Relaxed structures: P-1 CaGe2O5(100) on P-3m1 CaMg2N2(10-11)

2 cells of CaGe2O5(100) on 3 of CaMg2N2(10-11), with [001] along [2-1-1-3]; the film is strained by +2.2% and −4.4% in the plane and +1.5% along its normal. The learned potential PET-MAD placed the film on the substrate, for up to three pairs of terminations. DFT then relaxed up to 6 Å on each side of the interface, with the rest of the substrate held and the rest of the film rigid, and the same atoms of each slab alone.

The interface (37 Ca, 32 Ge, 42 Mg, 42 N and 80 O atoms), relaxed in r2SCAN+rVV10:
233
Lattice="1.7616 6.768 0 -10.5694 0 0 0 0 51.84" pbc="T T F"
Mg -7.05 2.345 6.638
Mg -3.527 2.345 6.638
Mg -0.004 2.345 6.638
N -8.81 3.3 7.174
N -5.287 3.3 7.174
N -1.764 3.3 7.174
Ca -7.042 5.347 7.277
Ca -3.519 5.347 7.277
Ca 0.004 5.347 7.277
N -7.049 0.382 7.609
N -3.526 0.382 7.609
N -0.003 0.382 7.609
Mg -8.812 1.321 8.268
Mg -5.288 1.321 8.268
Mg -1.765 1.321 8.268
Mg -8.808 3.795 9.223
Mg -5.285 3.795 9.223
Mg -1.762 3.795 9.223
N -7.046 4.746 9.889
N -3.523 4.746 9.889
N 0 4.746 9.889
Ca -8.809 6.635 10.091
Ca -5.285 6.635 10.091
Ca -1.762 6.635 10.091
N -8.808 1.786 10.303
N -5.285 1.786 10.303
N -1.762 1.786 10.303
Mg -7.047 2.745 10.922
Mg -3.524 2.745 10.922
Mg 0 2.745 10.922
Mg -7.046 5.176 11.969
Mg -3.523 5.176 11.969
Mg 0 5.176 11.969
N -8.808 6.132 12.625
N -5.285 6.132 12.625
N -1.762 6.132 12.625
Ca -8.808 1.266 12.804
Ca -5.285 1.266 12.804
Ca -1.762 1.266 12.804
N -7.046 3.167 12.983
N -3.523 3.167 12.983
N 0 3.167 12.983
Mg -8.808 4.124 13.639
Mg -5.285 4.124 13.639
Mg -1.762 4.124 13.639
Mg -8.808 6.551 14.692
Mg -5.285 6.551 14.692
Mg -1.762 6.551 14.692
N -8.808 0.74 15.349
N -5.285 0.74 15.349
N -1.762 0.74 15.349
Ca -7.046 2.641 15.528
Ca -3.523 2.641 15.528
Ca 0 2.641 15.528
N -8.808 4.543 15.707
N -5.285 4.543 15.707
N -1.762 4.543 15.707
Mg -7.046 5.5 16.363
Mg -3.523 5.5 16.363
Mg 0 5.5 16.363
Mg -8.808 1.159 17.416
Mg -5.285 1.159 17.416
Mg -1.762 1.159 17.416
N -7.046 2.115 18.072
N -3.523 2.115 18.072
N 0 2.115 18.072
Ca -8.808 4.017 18.251
Ca -5.285 4.017 18.251
Ca -1.762 4.017 18.251
N -7.046 5.918 18.43
N -3.523 5.918 18.43
N 0 5.918 18.43
Mg -7.046 0.107 19.086
Mg -3.523 0.107 19.086
Mg 0 0.107 19.086
Mg -3.595 2.54 20.148
Mg 0.046 2.537 20.125
Mg -7.012 2.536 20.166
N -8.753 3.51 20.745
N -1.814 3.481 20.721
Ca 0.009 5.315 20.943
N -5.293 3.531 20.977
Ca -7.017 5.385 21.008
Ca -3.568 5.427 20.955
N -3.564 0.545 21.124
N 0.022 0.529 21.132
N -7.016 0.491 21.186
Mg -1.755 1.504 21.655
Mg -8.77 1.443 21.821
Mg -5.307 1.517 21.942
Mg -1.899 3.794 22.821
Mg -8.817 3.864 22.822
N -0.077 4.775 23.235
Mg -5.244 3.786 23.268
Ca -1.52 6.71 23.414
Ca -0.153 0.195 23.665
N -1.799 1.914 23.745
N -7.196 4.842 23.737
N -3.43 4.981 23.691
N -8.922 1.965 23.786
Ca -5.154 6.757 23.98
N -5.324 1.896 24.064
Mg -0.046 2.981 24.365
Mg -7.341 2.456 24.953
Mg -3.355 2.025 25.28
Ge -7.682 5.229 25.45
Ge -2.859 5.154 25.414
O -1.428 6.246 25.625
O 1.377 6.114 25.846
O -6.51 6.452 25.842
O -3.941 6.263 26.186
O -2.623 3.695 26.453
O -7.679 3.834 26.555
O -1.953 1.34 26.768
O -7.024 1.534 26.812
Ge -0.148 6.232 26.934
O -0.145 4.346 27.162
Ge -5.395 6.452 27.233
Ge -1.141 2.834 27.342
Ge -6.224 2.973 27.483
O -5.353 4.519 27.488
O 0.518 2.077 27.699
O -4.564 2.175 27.752
O -1.553 6.267 28.364
O -6.784 6.425 28.493
O 0.994 6.352 28.566
Ge -9.949 0.655 28.697
Ge -4.531 0.715 28.707
Ca -8.977 4.035 28.659
Ca -3.555 4.294 28.756
O -4.276 6.581 28.773
O -6.986 2.786 29.125
O -1.744 2.804 29.065
O -9.621 1.299 30.315
O -4.189 1.266 30.346
Ca -7.506 0.112 30.532
Ca -0.442 6.765 30.478
O -5.097 4.427 30.638
O 0.182 4.392 30.61
Ge -6.528 3.438 30.695
Ge -1.249 3.397 30.664
O -7.833 4.541 30.944
O -2.517 4.541 30.957
O -6.469 2.05 31.756
O -1.184 2.05 31.756
O -3.997 6.385 31.865
O 1.288 6.385 31.865
Ge -10.136 1.18 32.178
Ge -4.851 1.18 32.178
Ge -9.253 4.563 32.178
Ge -3.969 4.563 32.178
O -9.227 2.743 32.488
O -3.943 2.743 32.488
O -8.519 0.307 32.596
O -3.234 0.307 32.596
O -5.356 4.651 33.457
O -0.072 4.651 33.457
O -8.063 4.693 33.685
O -2.778 4.693 33.685
Ge -6.676 5.751 33.74
Ge -1.391 5.751 33.74
Ca -7.503 2.278 33.864
Ca -2.219 2.278 33.864
O -5.422 1.029 34.064
O -0.137 1.029 34.064
O -6.303 6.5 35.297
O -1.018 6.5 35.297
Ca -4.22 5.253 35.493
Ca 1.065 5.253 35.493
Ge -5.046 1.778 35.619
Ge 0.239 1.778 35.619
O -8.943 2.837 35.673
O -3.659 2.837 35.673
O -6.368 2.874 35.904
O -1.084 2.874 35.904
O -10.255 0.452 36.761
O -4.97 0.452 36.761
O -7.782 4.786 36.87
O -2.498 4.786 36.87
Ge -7.754 2.965 37.183
Ge -2.47 2.965 37.183
Ge -6.875 6.35 37.182
Ge -1.591 6.35 37.182
O -7.729 1.144 37.493
O -2.444 1.144 37.493
O -5.258 5.477 37.601
O 0.026 5.477 37.601
O -9.142 3.053 38.462
O -3.857 3.053 38.462
O -6.564 3.094 38.69
O -1.279 3.094 38.69
Ge -5.177 4.153 38.745
Ge 0.107 4.153 38.745
Ca -6.005 0.68 38.869
Ca -0.72 0.68 38.869
O -7.446 6.199 39.069
O -2.161 6.199 39.069
O -4.837 4.835 40.319
O 0.448 4.835 40.319
Ca -8.014 3.59 40.508
Ca -2.729 3.59 40.508
Ge -8.823 0.133 40.629
Ge -3.538 0.133 40.629
O -7.419 1.165 40.698
O -2.134 1.165 40.698
O -10.108 1.275 40.931
O -4.824 1.275 40.931
O -7.024 5.568 41.748
O -1.74 5.568 41.748
O -6.317 3.102 41.97
O -1.032 3.102 41.97
Ge -6.216 1.28 42.193
Ge -0.931 1.28 42.193
Ge -5.423 4.71 42.272
Ge -0.138 4.71 42.272
O -4.396 6.252 42.44
O 0.889 6.252 42.44
O -9.067 3.765 42.56
O -3.782 3.765 42.56
O -7.514 1.404 43.568
O -2.229 1.404 43.568
Ge -8.876 2.472 43.733
Ge -3.591 2.472 43.733
O -4.986 1.396 43.803
O 0.299 1.396 43.803
Ca -8.087 5.592 43.854
Ca -2.802 5.592 43.854
O -5.963 4.748 44.033
O -0.678 4.748 44.033
Ca -6.289 2.91 45.049
Ca -1.005 2.91 45.049
O -8.563 3.341 45.22
O -3.279 3.341 45.22

The strained slab of P-1 CaGe2O5(100) alone (16 Ca, 32 Ge and 80 O atoms), relaxed in r2SCAN+rVV10:
128
Lattice="1.7616 6.768 0 -10.5694 0 0 0 0 33.6" pbc="T T F"
O -5.558 6.145 6.949
O -0.274 6.145 6.949
O -8.005 6.746 7.335
O -2.72 6.746 7.335
O -6.657 1.869 7.66
O -1.373 1.869 7.661
Ge -6.1 0.234 7.804
Ge -0.817 0.234 7.804
Ge -6.798 5.667 8.118
Ge -1.514 5.667 8.118
O -7.722 4.159 8.262
O -2.437 4.159 8.262
Ge -6.288 3.082 8.842
Ge -1.004 3.082 8.843
O -5.441 4.612 8.927
O -0.156 4.612 8.928
O -9.86 2.39 9.324
O -4.575 2.389 9.324
O -4.242 6.757 9.704
O 1.044 6.757 9.704
O -6.859 6.47 9.805
O -1.574 6.47 9.806
Ge -9.838 0.899 10.152
Ge -4.553 0.898 10.152
Ca -8.931 4.329 10.172
Ca -3.646 4.329 10.172
O -7.012 2.69 10.512
O -1.727 2.689 10.512
O -9.515 1.245 11.817
O -4.23 1.245 11.817
Ca -7.454 0.084 11.857
Ca -2.169 0.084 11.857
Ge -6.549 3.403 12.07
Ge -1.264 3.403 12.07
O -5.139 4.444 12.053
O 0.146 4.443 12.053
O -7.838 4.529 12.347
O -2.553 4.529 12.347
O -6.47 2.055 13.18
O -1.185 2.055 13.18
O -3.998 6.39 13.289
O 1.287 6.39 13.289
Ge -10.137 1.185 13.601
Ge -4.852 1.185 13.601
Ge -9.255 4.568 13.601
Ge -3.97 4.568 13.601
O -9.229 2.747 13.912
O -3.944 2.747 13.912
O -8.52 0.312 14.019
O -3.236 0.312 14.019
O -5.358 4.656 14.88
O -0.073 4.656 14.88
O -8.064 4.697 15.109
O -2.779 4.697 15.109
Ge -6.677 5.756 15.164
Ge -1.393 5.756 15.164
Ca -7.505 2.283 15.288
Ca -2.22 2.283 15.288
O -5.423 1.034 15.487
O -0.138 1.034 15.487
O -6.304 6.505 16.72
O -1.019 6.505 16.72
Ca -4.221 5.257 16.916
Ca 1.064 5.257 16.916
Ge -5.047 1.783 17.042
Ge 0.238 1.783 17.042
O -8.944 2.842 17.096
O -3.66 2.842 17.096
O -6.37 2.879 17.328
O -1.085 2.879 17.328
O -10.256 0.457 18.184
O -4.971 0.457 18.184
O -7.784 4.791 18.293
O -2.499 4.791 18.293
Ge -7.756 2.97 18.606
Ge -2.471 2.97 18.606
Ge -6.876 6.354 18.606
Ge -1.592 6.354 18.606
O -7.73 1.149 18.916
O -2.445 1.149 18.916
O -5.26 5.481 19.024
O 0.025 5.481 19.024
O -9.143 3.058 19.885
O -3.859 3.058 19.885
O -6.565 3.099 20.114
O -1.28 3.099 20.114
Ge -5.178 4.157 20.168
Ge 0.106 4.157 20.168
Ca -6.006 0.684 20.293
Ca -0.721 0.684 20.293
O -7.447 6.204 20.492
O -2.162 6.204 20.492
O -4.838 4.84 21.743
O 0.446 4.84 21.743
Ca -8.015 3.595 21.932
Ca -2.73 3.595 21.932
Ge -8.824 0.138 22.053
Ge -3.539 0.138 22.053
O -7.42 1.17 22.122
O -2.136 1.17 22.122
O -10.11 1.28 22.354
O -4.825 1.28 22.354
O -7.026 5.573 23.172
O -1.741 5.573 23.172
O -6.318 3.107 23.393
O -1.034 3.107 23.393
Ge -6.217 1.285 23.617
Ge -0.932 1.285 23.617
Ge -5.424 4.714 23.696
Ge -0.139 4.714 23.696
O -4.397 6.257 23.863
O 0.888 6.257 23.863
O -9.068 3.77 23.983
O -3.783 3.77 23.983
O -7.515 1.409 24.991
O -2.231 1.409 24.991
O -4.987 1.4 25.227
O 0.298 1.4 25.227
Ge -8.877 2.476 25.156
Ge -3.593 2.476 25.156
Ca -8.088 5.596 25.278
Ca -2.803 5.596 25.278
O -5.964 4.753 25.457
O -0.679 4.753 25.457
Ca -6.291 2.915 26.473
Ca -1.006 2.915 26.473
O -8.565 3.346 26.644
O -3.28 3.346 26.644

The interface (37 Ca, 32 Ge, 42 Mg, 42 N and 80 O atoms), relaxed in r2SCAN+rVV10:
233
Lattice="1.7616 6.768 0 -10.5694 0 0 0 0 53.76" pbc="T T F"
Mg -7.05 2.345 7.104
Mg -3.527 2.345 7.104
Mg -0.004 2.345 7.104
N -8.81 3.3 7.64
N -5.287 3.3 7.64
N -1.764 3.3 7.64
Ca -7.042 5.347 7.743
Ca -3.519 5.347 7.743
Ca 0.004 5.347 7.743
N -7.049 0.382 8.075
N -3.526 0.382 8.075
N -0.003 0.382 8.075
Mg -8.812 1.321 8.734
Mg -5.288 1.321 8.734
Mg -1.765 1.321 8.734
Mg -8.808 3.795 9.689
Mg -5.285 3.795 9.689
Mg -1.762 3.795 9.689
N -7.046 4.746 10.355
N -3.523 4.746 10.355
N 0 4.746 10.355
Ca -8.809 6.635 10.557
Ca -5.285 6.635 10.557
Ca -1.762 6.635 10.557
N -8.808 1.786 10.769
N -5.285 1.786 10.769
N -1.762 1.786 10.769
Mg -7.047 2.745 11.388
Mg -3.524 2.745 11.388
Mg 0 2.745 11.388
Mg -7.046 5.176 12.435
Mg -3.523 5.176 12.435
Mg 0 5.176 12.435
N -8.808 6.132 13.091
N -5.285 6.132 13.091
N -1.762 6.132 13.091
Ca -8.808 1.266 13.27
Ca -5.285 1.266 13.27
Ca -1.762 1.266 13.27
N -7.046 3.167 13.449
N -3.523 3.167 13.449
N 0 3.167 13.449
Mg -8.808 4.124 14.105
Mg -5.285 4.124 14.105
Mg -1.762 4.124 14.105
Mg -8.808 6.551 15.158
Mg -5.285 6.551 15.158
Mg -1.762 6.551 15.158
N -8.808 0.74 15.814
N -5.285 0.74 15.814
N -1.762 0.74 15.814
Ca -7.046 2.641 15.993
Ca -3.523 2.641 15.993
Ca 0 2.641 15.993
N -8.808 4.543 16.172
N -5.285 4.543 16.172
N -1.762 4.543 16.172
Mg -7.046 5.5 16.829
Mg -3.523 5.5 16.829
Mg 0 5.5 16.829
Mg -8.808 1.159 17.882
Mg -5.285 1.159 17.882
Mg -1.762 1.159 17.882
N -7.046 2.115 18.538
N -3.523 2.115 18.538
N 0 2.115 18.538
Ca -8.808 4.017 18.717
Ca -5.285 4.017 18.717
Ca -1.762 4.017 18.717
N -7.046 5.918 18.896
N -3.523 5.918 18.896
N 0 5.918 18.896
Mg -7.046 0.107 19.552
Mg -3.523 0.107 19.552
Mg 0 0.107 19.552
Mg -7.018 2.514 20.607
Mg -3.535 2.531 20.628
Mg -0.023 2.531 20.595
N -8.795 3.472 21.119
N -1.776 3.474 21.224
N -5.286 3.487 21.289
Ca -7.01 5.399 21.391
Ca -0.022 5.413 21.401
Ca -3.523 5.44 21.467
N -7.027 0.538 21.638
N -0.028 0.518 21.641
N -3.534 0.547 21.687
Mg -8.831 1.442 22.254
Mg -5.275 1.509 22.401
Mg -1.769 1.47 22.353
Mg -8.751 3.926 23.081
Mg -1.787 3.942 23.242
Mg -5.266 3.987 23.337
N 0.041 4.819 23.715
N -7.082 4.959 23.818
N -3.479 4.914 23.896
Ca -7.159 0.015 24.186
N -8.736 2.029 24.25
Ca 1.69 6.537 24.228
Ca -1.712 6.614 24.368
N -1.711 2.035 24.535
N -5.337 2.12 24.66
Mg 0.13 2.988 24.702
Mg -7.196 3.218 24.982
Mg -3.495 3.158 25.134
O -0.178 6.283 26.181
O -5.107 6.351 26.329
Ca -1.241 1.504 26.938
Ca -5.979 1.546 27.007
O -6.955 3.856 27.1
O -1.741 3.854 27.244
Ge -5.558 5.019 27.277
Ge -0.34 4.982 27.291
O 0.882 3.726 27.422
O -4.368 3.725 27.471
O -3.038 1.748 28.265
O -8.137 1.773 28.265
Ge -8.208 3.697 28.542
Ge -2.939 3.733 28.656
O -8.304 5.626 28.769
O -5.823 5.915 28.784
O -0.507 5.967 28.764
O -3.016 5.614 28.92
Ge -8.955 0.328 28.971
Ge -3.686 0.29 29.076
O -0.073 1.21 29.219
O -5.372 1.17 29.336
O -1.635 3.508 30.009
O -6.907 3.555 29.966
O -9.364 3.647 30.196
O -4.09 3.638 30.246
Ge -5.497 2.607 30.332
Ge -0.179 2.593 30.303
Ca -4.562 6.039 30.543
Ca 0.8 6.028 30.505
O -8.468 0.61 30.746
O -3.118 0.634 30.777
O -0.494 1.948 31.934
O -5.81 1.965 31.959
Ca -7.872 3.161 32.161
Ca -2.588 3.161 32.161
O -8.434 5.576 32.341
O -3.149 5.576 32.341
Ge -7.047 6.635 32.287
Ge -1.762 6.635 32.287
O -5.724 5.539 32.572
O -0.439 5.539 32.572
O -8.884 1.193 33.429
O -3.599 1.193 33.429
O -9.595 3.627 33.538
O -4.31 3.627 33.538
Ge -5.217 2.064 33.85
Ge 0.068 2.064 33.85
Ge -4.338 5.448 33.85
Ge 0.947 5.448 33.85
O -6.125 0.501 34.161
O -0.841 0.501 34.161
O -6.834 2.937 34.268
O -1.549 2.937 34.268
O -8.235 5.361 35.13
O -2.95 5.361 35.13
Ge -6.915 4.261 35.413
Ge -1.63 4.261 35.413
O -5.529 5.319 35.358
O -0.244 5.319 35.358
Ca -7.85 0.966 35.537
Ca -2.565 0.966 35.537
O -9.931 2.214 35.736
O -4.646 2.214 35.736
O -7.288 3.511 36.969
O -2.004 3.511 36.969
Ca -4.087 4.759 37.166
Ca 1.198 4.759 37.166
O -6.41 0.407 37.346
O -1.125 0.407 37.346
Ge -5.023 1.465 37.291
Ge 0.262 1.465 37.291
O -8.985 0.369 37.577
O -3.7 0.369 37.577
O -5.098 2.791 38.434
O 0.186 2.791 38.434
O -5.809 5.225 38.542
O -0.524 5.225 38.542
Ge -7.599 0.278 38.855
Ge -2.314 0.278 38.855
Ge -6.716 3.662 38.855
Ge -1.431 3.662 38.855
O -7.624 2.099 39.165
O -2.34 2.099 39.165
O -8.333 4.535 39.273
O -3.048 4.535 39.273
O -6.211 0.191 40.134
O -0.926 0.191 40.134
O -8.789 0.149 40.363
O -3.504 0.149 40.363
Ge -8.414 5.859 40.417
Ge -3.129 5.859 40.417
Ca -9.348 2.564 40.542
Ca -4.064 2.564 40.542
O -6.146 3.813 40.741
O -0.861 3.813 40.741
O -8.823 5.133 41.943
O -3.538 5.133 41.943
Ca -5.601 6.564 42.21
Ca -0.316 6.564 42.21
O -7.893 2.136 42.415
O -2.608 2.136 42.415
Ge -6.473 3.143 42.366
Ge -1.188 3.143 42.366
O -5.075 2.156 42.697
O 0.209 2.156 42.697
O -6.567 4.563 43.406
O -1.282 4.563 43.406
Ge -8.254 5.425 43.653
Ge -2.969 5.425 43.653
O -8.967 0.124 43.797
O -3.683 0.124 43.797
Ge -9.039 2.018 44.104
Ge -3.754 2.018 44.104
O -4.429 6.41 44.098
O 0.856 6.41 44.098
O -8.977 3.957 44.385
O -3.692 3.957 44.385
O -7.523 2.028 45.103
O -2.239 2.028 45.103
Ge -6.351 0.783 45.503
Ge -1.066 0.783 45.503
O -4.974 1.941 45.497
O 0.311 1.941 45.497
Ca -5.49 4.462 45.572
Ca -0.205 4.462 45.572
O -4.944 6.352 46.663
O 0.341 6.352 46.663

The strained slab of P-1 CaGe2O5(100) alone (16 Ca, 32 Ge and 80 O atoms), relaxed in r2SCAN+rVV10:
128
Lattice="1.7616 6.768 0 -10.5694 0 0 0 0 34.56" pbc="T T F"
O -5.251 6.146 6.968
O 0.035 6.146 6.968
Ca -6.444 1.273 8.04
Ca -1.159 1.273 8.041
O -6.967 3.791 8.134
O -1.681 3.791 8.134
Ge -5.589 4.947 8.129
Ge -0.304 4.948 8.129
O -4.415 3.707 8.53
O 0.87 3.707 8.53
O -8.232 1.775 9.251
O -2.947 1.775 9.251
Ge -8.184 3.718 9.521
Ge -2.899 3.718 9.521
O -5.747 6.078 9.542
O -0.463 6.078 9.542
O -8.261 5.614 9.815
O -2.976 5.614 9.815
Ge -8.966 0.307 9.973
Ge -3.682 0.307 9.973
O -5.37 1.175 10.222
O -0.085 1.175 10.222
O -6.865 3.581 10.928
O -1.58 3.581 10.928
O -9.324 3.606 11.21
O -4.039 3.605 11.21
Ge -5.462 2.601 11.254
Ge -0.177 2.602 11.254
Ca -4.566 5.941 11.423
Ca 0.719 5.941 11.423
O -8.404 0.585 11.69
O -3.12 0.585 11.69
O -5.792 1.951 12.88
O -0.507 1.951 12.88
Ca -7.874 3.152 13.091
Ca -2.589 3.152 13.091
Ge -7.048 6.626 13.216
Ge -1.764 6.626 13.216
O -8.435 5.567 13.27
O -3.151 5.567 13.27
O -5.726 5.53 13.502
O -0.441 5.53 13.502
O -8.886 1.184 14.359
O -3.601 1.184 14.359
O -9.596 3.618 14.467
O -4.312 3.618 14.467
Ge -5.219 2.055 14.78
Ge 0.066 2.055 14.78
Ge -4.34 5.439 14.78
Ge 0.945 5.439 14.78
O -6.127 0.492 15.091
O -0.842 0.492 15.091
O -6.835 2.928 15.198
O -1.551 2.928 15.198
O -8.237 5.351 16.059
O -2.952 5.351 16.059
Ge -6.917 4.252 16.342
Ge -1.632 4.252 16.342
O -5.53 5.31 16.288
O -0.246 5.31 16.288
Ca -7.851 0.957 16.467
Ca -2.566 0.957 16.467
O -9.933 2.205 16.666
O -4.648 2.205 16.666
O -7.29 3.502 17.899
O -2.005 3.502 17.899
Ca -4.088 4.75 18.095
Ca 1.197 4.75 18.095
Ge -5.024 1.456 18.221
Ge 0.261 1.456 18.221
O -6.411 0.398 18.275
O -1.127 0.398 18.275
O -8.986 0.36 18.506
O -3.701 0.36 18.506
O -5.1 2.782 19.363
O 0.185 2.782 19.363
O -5.811 5.216 19.472
O -0.526 5.216 19.472
Ge -7.6 0.269 19.785
Ge -2.315 0.269 19.785
Ge -6.718 3.653 19.784
Ge -1.433 3.653 19.784
O -7.626 2.09 20.095
O -2.341 2.09 20.095
O -8.335 4.526 20.203
O -3.05 4.526 20.203
O -6.212 0.182 21.064
O -0.928 0.182 21.064
O -8.791 0.14 21.292
O -3.506 0.14 21.292
Ge -8.416 5.85 21.347
Ge -3.131 5.85 21.347
Ca -9.35 2.555 21.471
Ca -4.065 2.555 21.471
O -6.147 3.804 21.671
O -0.862 3.804 21.671
O -8.824 5.124 22.873
O -3.54 5.124 22.873
Ca -5.603 6.555 23.14
Ca -0.318 6.555 23.14
O -7.895 2.127 23.344
O -2.61 2.127 23.344
Ge -6.474 3.133 23.295
Ge -1.19 3.133 23.295
O -5.077 2.147 23.627
O 0.208 2.147 23.627
O -6.569 4.554 24.336
O -1.284 4.554 24.336
Ge -8.255 5.416 24.582
Ge -2.971 5.416 24.582
O -8.969 0.115 24.726
O -3.684 0.115 24.726
Ge -9.04 2.009 25.034
Ge -3.755 2.009 25.034
O -4.43 6.401 25.028
O 0.855 6.401 25.028
O -8.979 3.948 25.315
O -3.694 3.948 25.315
O -7.525 2.019 26.033
O -2.24 2.019 26.033
Ge -6.352 0.773 26.432
Ge -1.068 0.773 26.432
O -4.976 1.932 26.427
O 0.309 1.932 26.427
Ca -5.492 4.453 26.501
Ca -0.207 4.453 26.501
O -4.946 6.343 27.592
O 0.339 6.343 27.592

The interface (37 Ca, 32 Ge, 42 Mg, 42 N and 80 O atoms), relaxed in r2SCAN+rVV10:
233
Lattice="1.7616 6.768 0 -10.5694 0 0 0 0 51.84" pbc="T T F"
Mg -7.05 2.345 6.566
Mg -3.527 2.345 6.566
Mg -0.004 2.345 6.566
N -8.81 3.3 7.101
N -5.287 3.3 7.101
N -1.764 3.3 7.101
Ca -7.042 5.347 7.204
Ca -3.519 5.347 7.204
Ca 0.004 5.347 7.204
N -7.049 0.382 7.537
N -3.526 0.382 7.537
N -0.003 0.382 7.537
Mg -8.812 1.321 8.195
Mg -5.288 1.321 8.195
Mg -1.765 1.321 8.195
Mg -8.808 3.795 9.15
Mg -5.285 3.795 9.15
Mg -1.762 3.795 9.15
N -7.046 4.746 9.816
N -3.523 4.746 9.816
N 0 4.746 9.816
Ca -8.809 6.635 10.019
Ca -5.285 6.635 10.019
Ca -1.762 6.635 10.019
N -8.808 1.786 10.23
N -5.285 1.786 10.23
N -1.762 1.786 10.23
Mg -7.047 2.745 10.85
Mg -3.524 2.745 10.85
Mg 0 2.745 10.85
Mg -7.046 5.176 11.896
Mg -3.523 5.176 11.896
Mg 0 5.176 11.896
N -8.808 6.132 12.552
N -5.285 6.132 12.552
N -1.762 6.132 12.552
Ca -8.808 1.266 12.732
Ca -5.285 1.266 12.732
Ca -1.762 1.266 12.732
N -7.046 3.167 12.911
N -3.523 3.167 12.911
N 0 3.167 12.911
Mg -8.808 4.124 13.567
Mg -5.285 4.124 13.567
Mg -1.762 4.124 13.567
Mg -8.808 6.551 14.62
Mg -5.285 6.551 14.62
Mg -1.762 6.551 14.62
N -8.808 0.74 15.276
N -5.285 0.74 15.276
N -1.762 0.74 15.276
Ca -7.046 2.641 15.455
Ca -3.523 2.641 15.455
Ca 0 2.641 15.455
N -8.808 4.543 15.634
N -5.285 4.543 15.634
N -1.762 4.543 15.634
Mg -7.046 5.5 16.29
Mg -3.523 5.5 16.29
Mg 0 5.5 16.29
Mg -8.808 1.159 17.343
Mg -5.285 1.159 17.343
Mg -1.762 1.159 17.343
N -7.046 2.115 17.999
N -3.523 2.115 17.999
N 0 2.115 17.999
Ca -8.808 4.017 18.178
Ca -5.285 4.017 18.178
Ca -1.762 4.017 18.178
N -7.046 5.918 18.358
N -3.523 5.918 18.358
N 0 5.918 18.358
Mg -7.046 0.107 19.014
Mg -3.523 0.107 19.014
Mg 0 0.107 19.014
Mg -3.491 2.534 20.045
Mg -7.078 2.531 20.079
Mg 0.003 2.54 20.076
N -5.294 3.466 20.651
N -1.738 3.515 20.663
N -8.822 3.488 20.821
Ca -3.499 5.377 20.842
Ca -7.095 5.39 20.914
Ca 0.024 5.403 20.93
N -3.508 0.526 21.061
N 0.013 0.504 21.122
N -7.066 0.562 21.105
Mg -5.24 1.499 21.674
Mg -8.852 1.515 21.811
Mg -1.76 1.454 21.766
Mg -5.333 3.902 22.681
Mg -1.753 3.969 22.697
Mg -8.841 3.907 22.981
N -3.565 4.956 23.191
N -6.951 4.903 23.445
Ca -5.151 6.738 23.393
N -0.065 4.877 23.545
Ca -3.614 0.054 23.684
N -1.907 1.959 23.738
N -5.269 1.952 23.788
Ca -8.68 6.639 23.786
N -8.892 1.927 24.04
Mg -3.522 3.125 24.314
Mg -7.014 2.701 24.578
Mg -0.273 2.757 24.56
O -8.521 5.014 25.782
Ca -6.06 5.038 25.761
Ca -0.18 5.3 25.895
O -4.002 4 26.029
O -2.079 6.364 26.168
O -0.594 3.207 26.6
O -6.584 3.031 26.68
Ca -4.568 1.788 26.805
Ca -8.995 2.308 26.93
Ge -3.252 5.296 26.924
O -6.916 6.664 27.2
O -0.797 0.129 27.434
Ge -8.362 5.679 27.371
O -4.348 6.629 27.355
O -2.472 1.779 28.219
Ge -1.294 3.259 28.305
O -2.731 4.388 28.325
O -8.243 4.277 28.404
O -7.645 1.722 28.613
Ge -6.666 3.27 28.609
O -0.287 5.013 28.558
Ge -2.131 0.069 28.738
O -5.639 4.816 28.715
Ge -5.723 6.68 28.667
O -5.044 2.385 29.024
O 0.259 2.443 29.01
O -3.597 0.015 29.873
O -7.177 6.677 29.924
O -1.028 0.126 30.193
Ge -10.165 1.138 30.18
Ge -4.943 1.091 30.202
O -4.536 6.751 30.163
Ca -3.949 4.335 30.275
Ca -9.367 4.351 30.353
O -7.159 3.194 30.526
O -1.832 3.186 30.505
O -9.837 1.836 31.755
O -4.552 1.836 31.755
Ca -7.754 0.589 31.951
Ca -2.469 0.589 31.951
Ge -6.818 3.882 32.077
Ge -1.533 3.882 32.077
O -5.431 4.941 32.131
O -0.146 4.941 32.131
O -8.141 4.978 32.362
O -2.856 4.978 32.362
O -6.742 2.556 33.219
O -1.458 2.556 33.219
O -6.032 0.122 33.328
O -0.747 0.122 33.328
Ge -5.125 1.685 33.641
Ge 0.16 1.685 33.641
Ge -4.242 5.069 33.641
Ge 1.042 5.069 33.641
O -9.501 3.248 33.951
O -4.216 3.248 33.951
O -8.793 0.813 34.059
O -3.508 0.813 34.059
O -5.63 5.157 34.92
O -0.345 5.157 34.92
O -8.336 5.198 35.148
O -3.051 5.198 35.148
Ge -6.95 6.256 35.203
Ge -1.665 6.256 35.203
Ca -7.777 2.784 35.328
Ca -2.492 2.784 35.328
O -5.695 1.535 35.527
O -0.41 1.535 35.527
O -8.338 0.238 36.76
O -3.053 0.238 36.76
Ca -4.494 5.758 36.956
Ca 0.791 5.758 36.956
Ge -5.319 2.284 37.082
Ge -0.034 2.284 37.082
O -9.217 3.343 37.136
O -3.932 3.343 37.136
O -6.642 3.38 37.367
O -1.357 3.38 37.367
O -5.243 0.958 38.224
O 0.041 0.958 38.224
O -8.056 5.292 38.333
O -2.771 5.292 38.333
Ge -8.91 0.087 38.645
Ge -3.626 0.087 38.645
Ge -8.028 3.471 38.645
Ge -2.743 3.471 38.645
O -8.002 1.65 38.956
O -2.717 1.65 38.956
O -5.532 5.982 39.064
O -0.247 5.982 39.064
O -9.416 3.559 39.925
O -4.131 3.559 39.925
O -6.852 3.597 40.196
O -1.567 3.597 40.196
Ge -5.452 4.646 40.181
Ge -0.168 4.646 40.181
O -9.529 0.013 40.429
O -4.244 0.013 40.429
Ca -6.302 1.203 40.391
Ca -1.018 1.203 40.391
O -5.016 5.372 41.743
O 0.268 5.372 41.743
Ge -9.195 0.404 42.086
Ge -3.91 0.404 42.086
Ca -8.356 3.754 42.079
Ca -3.071 3.754 42.079
O -5.104 1.65 42.431
O 0.181 1.65 42.431
O -7.726 1.288 42.527
O -2.441 1.288 42.527
O -7.446 5.693 42.934
O -2.161 5.693 42.934
O -6.571 3.456 43.338
O -1.286 3.456 43.338
Ge -5.734 4.99 43.41
Ge -0.449 4.99 43.41
O -4.274 3.936 43.991
O 1.01 3.936 43.991
Ge -5.175 2.417 44.139
Ge 0.11 2.417 44.139
Ge -7.64 1.08 44.435
Ge -2.356 1.08 44.435
O -5.379 6.197 44.614
O -0.094 6.197 44.614
O -9.246 1.35 44.925
O -3.961 1.35 44.925
O -6.411 1.91 45.293
O -1.126 1.91 45.293
